Relaxed structures: P-6m2 WC(10-10) on F-43m ZnS(110)

12 cells of WC(10-10) on 5 of ZnS(110), with [1-21-1] along [1-11]; the film is strained by +3.8% and −0.5% in the plane and −0.9% along its normal. The learned potential PET-MAD placed the film on the substrate, for up to three pairs of terminations. DFT then relaxed up to 6 Å on each side of the interface, with the rest of the substrate held and the rest of the film rigid, and the same atoms of each slab alone.

The interface (60 C, 50 S, 60 W and 50 Zn atoms), relaxed in r2SCAN+rVV10:
220
Lattice="-7.595 5.3705 0 -3.7975 -10.7409 0 0 0 43.2" pbc="T T F"
S -7.597 -6.62 6.773
S -3.799 -6.62 6.773
S -7.597 -1.25 6.773
S -3.799 -1.25 6.773
S -7.597 4.121 6.773
Zn -5.699 -7.673 7.338
Zn -9.497 -2.303 7.338
Zn -5.699 -2.303 7.338
Zn -1.902 -2.303 7.338
Zn -5.699 3.068 7.338
Zn -7.593 -5.374 8.713
Zn -3.796 -5.375 8.713
Zn -7.593 -0.004 8.713
Zn -3.796 -0.004 8.713
Zn -7.593 5.366 8.713
S -5.695 -9.398 8.814
S -9.493 -4.027 8.814
S -5.695 -4.027 8.814
S -1.898 -4.027 8.814
S -5.695 1.343 8.814
Zn -5.695 -8.045 10.721
S -7.594 -6.694 10.671
S -3.796 -6.694 10.671
Zn -9.493 -2.675 10.721
Zn -5.695 -2.675 10.721
Zn -1.898 -2.675 10.721
S -7.594 -1.324 10.671
S -3.796 -1.323 10.671
Zn -5.695 2.696 10.721
S -7.594 4.047 10.671
Zn -7.595 -5.37 12.591
Zn -3.797 -5.37 12.591
S -9.494 -4.028 12.591
S -5.696 -4.028 12.591
S -1.899 -4.028 12.591
Zn -7.595 0 12.591
Zn -3.797 0 12.591
Zn 0 0 12.591
S -5.696 1.343 12.591
S -1.899 1.343 12.591
Zn -5.696 -8.056 14.49
S -7.595 -6.713 14.49
S -3.797 -6.713 14.49
Zn -9.494 -2.685 14.49
Zn -5.696 -2.685 14.49
Zn -1.899 -2.685 14.49
S -7.595 -1.343 14.49
S -3.797 -1.343 14.49
Zn -5.696 2.685 14.49
S -7.595 4.028 14.49
Zn -7.595 -5.37 16.389
Zn -3.797 -5.37 16.389
S -9.494 -4.028 16.389
S -5.696 -4.028 16.389
S -1.899 -4.028 16.389
Zn -7.595 0 16.389
Zn -3.797 0 16.389
Zn 0 0 16.389
S -5.696 1.343 16.389
S -1.899 1.343 16.389
Zn -5.696 -8.056 18.288
S -7.595 -6.713 18.288
S -3.797 -6.713 18.288
Zn -9.494 -2.685 18.288
Zn -5.696 -2.685 18.288
Zn -1.899 -2.685 18.288
S -7.595 -1.343 18.288
S -3.797 -1.343 18.288
Zn -5.696 2.685 18.288
S -7.595 4.028 18.288
Zn -3.764 -5.321 20.116
S -5.706 -4.088 20.092
Zn -7.652 -5.389 20.216
S -9.542 -4.041 20.199
S -1.884 -4.015 20.189
Zn -7.587 0.04 20.167
Zn -3.726 0.022 20.17
Zn -0.034 0.009 20.18
S -5.655 1.32 20.232
S -5.678 -9.311 20.269
Zn -5.575 -2.625 21.85
S -7.65 -1.513 21.88
S -7.594 3.841 21.945
S -3.645 -1.345 22.041
Zn -5.714 -7.772 22.071
S -3.774 -6.552 22.058
Zn -9.64 -2.67 22.082
S -7.734 -6.661 22.177
Zn -1.888 -2.844 22.23
Zn -5.682 2.525 22.259
S -5.764 -3.877 23.705
Zn -7.725 -5.141 23.945
Zn -3.442 -0.05 23.936
S -5.698 0.765 23.94
S -5.649 -8.972 24.048
Zn -3.995 -5.363 24.009
S -1.622 -4.295 24.027
S -9.985 -4.092 23.952
Zn -7.003 -1.271 24.007
Zn -7.566 4.738 23.957
C -5.829 -8.293 25.735
C -10.454 -3.766 25.726
C -8.731 1.58 25.726
C -5.809 0.757 25.778
C -7.725 4.292 25.839
C -4.806 -5.62 25.88
C -7.684 -4.719 25.914
C -3.9 -2.845 25.946
C -6.758 -1.91 25.874
C -3.003 -0.213 25.878
C -4.887 3.379 25.922
C -9.582 -1.121 25.967
W -3.864 -7.326 26.525
W -6.767 -6.447 26.537
W -5.785 -3.762 26.491
W -2.055 -1.977 26.544
W -1.071 0.689 26.525
W -6.749 2.543 26.528
W -9.583 -5.582 26.579
W -2.973 -4.662 26.569
W -8.619 -2.853 26.563
W -4.854 -1.108 26.579
W -7.743 -0.196 26.576
W -3.924 1.617 26.563
C -4.371 -8.7 28.172
C -7.221 -7.805 28.208
C -3.428 -6.019 28.227
C -6.261 -5.118 28.199
C -9.119 -4.221 28.214
C -2.482 -3.323 28.218
C -5.338 -2.437 28.218
C -8.173 -1.539 28.238
C -1.53 -0.629 28.205
C -4.39 0.263 28.221
C -7.238 1.163 28.192
C -6.289 3.834 28.219
W -5.319 -6.909 29.028
W -8.167 -6.013 29.036
W -11.031 -5.112 29.029
W -4.38 -4.22 29.037
W -7.215 -3.332 29.038
W -10.071 -2.434 29.039
W -3.432 -1.531 29.037
W -6.285 -0.635 29.041
W -9.126 0.258 29.046
W -2.476 1.15 29.03
W -5.331 2.048 29.034
W -8.179 2.945 29.034
C -5.802 -8.248 30.705
C -4.853 -5.563 30.705
C -7.701 -4.668 30.705
C -10.549 -3.773 30.705
C -3.903 -2.878 30.705
C -6.751 -1.983 30.705
C -9.599 -1.088 30.705
C -2.954 -0.193 30.705
C -5.802 0.702 30.705
C -8.65 1.597 30.705
C -4.853 3.388 30.705
C -7.701 4.283 30.705
W -3.906 -7.351 31.53
W -6.754 -6.456 31.53
W -9.602 -5.561 31.53
W -2.957 -4.666 31.53
W -5.805 -3.771 31.53
W -8.653 -2.876 31.53
W -2.007 -1.981 31.53
W -4.856 -1.086 31.53
W -7.704 -0.191 31.53
W -1.058 0.704 31.53
W -3.906 1.6 31.53
W -6.754 2.495 31.53
C -4.382 -8.695 33.192
C -7.23 -7.801 33.192
C -3.433 -6.01 33.192
C -6.281 -5.115 33.192
C -9.129 -4.22 33.192
C -2.484 -3.325 33.192
C -5.332 -2.43 33.192
C -8.18 -1.535 33.192
C -1.534 -0.64 33.192
C -4.382 0.255 33.192
C -7.23 1.15 33.192
C -6.281 3.836 33.192
W -5.331 -6.903 34.038
W -8.179 -6.008 34.038
W -11.027 -5.113 34.038
W -4.382 -4.218 34.038
W -7.23 -3.323 34.038
W -10.078 -2.428 34.038
W -3.432 -1.533 34.038
W -6.28 -0.638 34.038
W -9.129 0.257 34.038
W -2.483 1.153 34.038
W -5.331 2.048 34.038
W -8.179 2.943 34.038
C -5.81 -8.247 35.741
C -4.86 -5.562 35.741
C -7.709 -4.667 35.741
C -10.557 -3.771 35.741
C -3.911 -2.876 35.741
C -6.759 -1.981 35.741
C -9.607 -1.086 35.741
C -2.962 -0.191 35.741
C -5.81 0.704 35.741
C -8.658 1.599 35.741
C -4.86 3.389 35.741
C -7.709 4.284 35.741
W -3.91 -7.351 36.431
W -6.759 -6.456 36.431
W -9.607 -5.561 36.431
W -2.961 -4.666 36.431
W -5.809 -3.771 36.431
W -8.657 -2.876 36.431
W -2.012 -1.981 36.431
W -4.86 -1.086 36.431
W -7.708 -0.191 36.431
W -1.062 0.704 36.431
W -3.91 1.599 36.431
W -6.759 2.494 36.431

The strained slab of P-6m2 WC(10-10) alone (60 C and 60 W atoms), relaxed in r2SCAN+rVV10:
120
Lattice="-7.595 5.3705 0 -3.7975 -10.7409 0 0 0 24" pbc="T T F"
C -5.764 -8.221 6.735
C -8.612 -7.325 6.735
C -4.815 -5.535 6.735
C -7.663 -4.64 6.735
C -10.511 -3.745 6.735
C -3.865 -2.85 6.736
C -6.713 -1.955 6.735
C -9.562 -1.06 6.735
C -2.916 -0.165 6.735
C -5.764 0.73 6.735
C -8.612 1.625 6.735
C -7.663 4.311 6.735
W -4.815 -10.011 7.328
W -3.865 -7.325 7.328
W -6.714 -6.43 7.328
W -9.562 -5.535 7.328
W -2.916 -4.64 7.328
W -5.764 -3.745 7.328
W -8.612 -2.85 7.328
W -1.967 -1.955 7.328
W -4.815 -1.06 7.328
W -7.663 -0.165 7.328
W -3.866 1.625 7.328
W -6.714 2.521 7.328
C -4.34 -8.668 9.031
C -7.188 -7.773 9.031
C -3.39 -5.983 9.031
C -6.239 -5.088 9.031
C -9.087 -4.193 9.031
C -2.441 -3.298 9.031
C -5.289 -2.403 9.031
C -8.137 -1.508 9.031
C -1.492 -0.613 9.031
C -4.34 0.283 9.031
C -7.188 1.178 9.031
C -6.239 3.863 9.031
W -5.289 -6.878 9.85
W -8.137 -5.983 9.85
W -10.985 -5.088 9.85
W -4.34 -4.193 9.85
W -7.188 -3.298 9.85
W -10.036 -2.403 9.85
W -3.39 -1.508 9.85
W -6.239 -0.612 9.85
W -9.087 0.283 9.85
W -2.441 1.178 9.85
W -5.289 2.073 9.85
W -8.137 2.968 9.85
C -5.763 -8.222 11.519
C -8.611 -7.326 11.519
C -4.813 -5.536 11.519
C -7.661 -4.641 11.519
C -10.509 -3.746 11.519
C -3.864 -2.851 11.519
C -6.712 -1.956 11.519
C -9.56 -1.061 11.519
C -2.914 -0.166 11.519
C -5.763 0.729 11.519
C -8.611 1.624 11.519
C -7.661 4.31 11.519
W -4.816 -10.009 12.345
W -3.867 -7.324 12.345
W -6.715 -6.429 12.345
W -9.563 -5.534 12.345
W -2.918 -4.639 12.345
W -5.766 -3.744 12.345
W -8.614 -2.849 12.345
W -1.968 -1.954 12.345
W -4.816 -1.059 12.345
W -7.664 -0.164 12.345
W -3.867 1.627 12.345
W -6.715 2.522 12.345
C -4.343 -8.668 14.007
C -7.191 -7.774 14.007
C -3.394 -5.983 14.007
C -6.242 -5.088 14.007
C -9.09 -4.193 14.007
C -2.444 -3.298 14.007
C -5.292 -2.403 14.007
C -8.141 -1.508 14.007
C -1.495 -0.613 14.007
C -4.343 0.282 14.007
C -7.191 1.177 14.007
C -6.242 3.863 14.007
W -5.292 -6.876 14.853
W -8.14 -5.981 14.853
W -10.988 -5.086 14.853
W -4.342 -4.191 14.853
W -7.191 -3.296 14.853
W -10.039 -2.401 14.853
W -3.393 -1.506 14.853
W -6.241 -0.611 14.853
W -9.089 0.284 14.853
W -2.444 1.18 14.853
W -5.292 2.075 14.853
W -8.14 2.97 14.853
C -5.77 -8.22 16.556
C -8.619 -7.325 16.556
C -4.821 -5.535 16.556
C -7.669 -4.64 16.556
C -10.517 -3.744 16.556
C -3.872 -2.849 16.556
C -6.72 -1.954 16.556
C -9.568 -1.059 16.556
C -2.922 -0.164 16.556
C -5.77 0.731 16.556
C -8.619 1.626 16.556
C -7.669 4.311 16.556
W -4.821 -10.01 17.245
W -3.871 -7.324 17.245
W -6.719 -6.429 17.245
W -9.568 -5.534 17.245
W -2.922 -4.639 17.245
W -5.77 -3.744 17.245
W -8.618 -2.849 17.245
W -1.972 -1.954 17.245
W -4.821 -1.059 17.245
W -7.669 -0.164 17.245
W -3.871 1.626 17.245
W -6.719 2.522 17.245
